Relaxed surfaces of SNa2B3N3 (P321)

Miller indices refer to the conventional cell with roughly a = 4.3 Å, c = 7.0 Å. A slab's termination, or an adsorbate's site, needn't be the most stable one. Unless it was free, the lattice is the bulk crystal's, which may come from another functional.

A (0001) slab (6 B, 6 N, 4 Na and 2 S atoms), relaxed in r2SCAN+rVV10 with the first 9 atoms held:
18
Lattice="4.3384 0 0 -2.1692 3.7572 0 0 0 27.3713" pbc="T T F"
B 1.443 0 12.247
N 2.888 0 12.247
B -0.721 1.249 12.247
N 0.725 1.256 12.247
N -1.444 2.501 12.247
B 1.448 2.508 12.247
Na 2.169 1.252 15.124
S 0 0 16.104
Na 0 2.505 17.084
Na 2.169 1.252 7.367
S 0 0 8.369
Na 0 2.505 9.346
B 1.444 0.001 19.973
N 0.723 1.255 19.975
B 3.615 1.25 19.973
N -1.444 2.504 19.975
B 1.448 2.506 19.973
N 0.721 3.756 19.975

A (0001) slab (9 B, 9 N, 6 Na and 3 S atoms), relaxed in r2SCAN+rVV10 with the first 9 atoms held:
27
Lattice="4.3384 0 0 -2.1692 3.7572 0 0 0 35.0854" pbc="T T F"
Na 2.169 1.252 15.124
S 0 0 16.104
Na 0 2.505 17.084
B 1.443 0 19.961
N 2.888 0 19.961
B -0.721 1.249 19.961
N 0.725 1.256 19.961
N -1.444 2.501 19.961
B 1.448 2.508 19.961
Na 2.169 1.252 7.367
S 0 0 8.369
Na 0 2.505 9.346
B 1.443 0 12.247
N 2.888 0 12.247
B -0.721 1.249 12.247
N 0.725 1.256 12.247
N -1.444 2.501 12.247
B 1.448 2.508 12.247
Na 2.169 1.252 22.838
S 0 0 23.818
Na 0 2.505 24.798
B 1.444 0.001 27.687
N 0.723 1.255 27.689
B 3.615 1.25 27.687
N -1.444 2.504 27.689
B 1.448 2.506 27.687
N 0.721 3.756 27.689
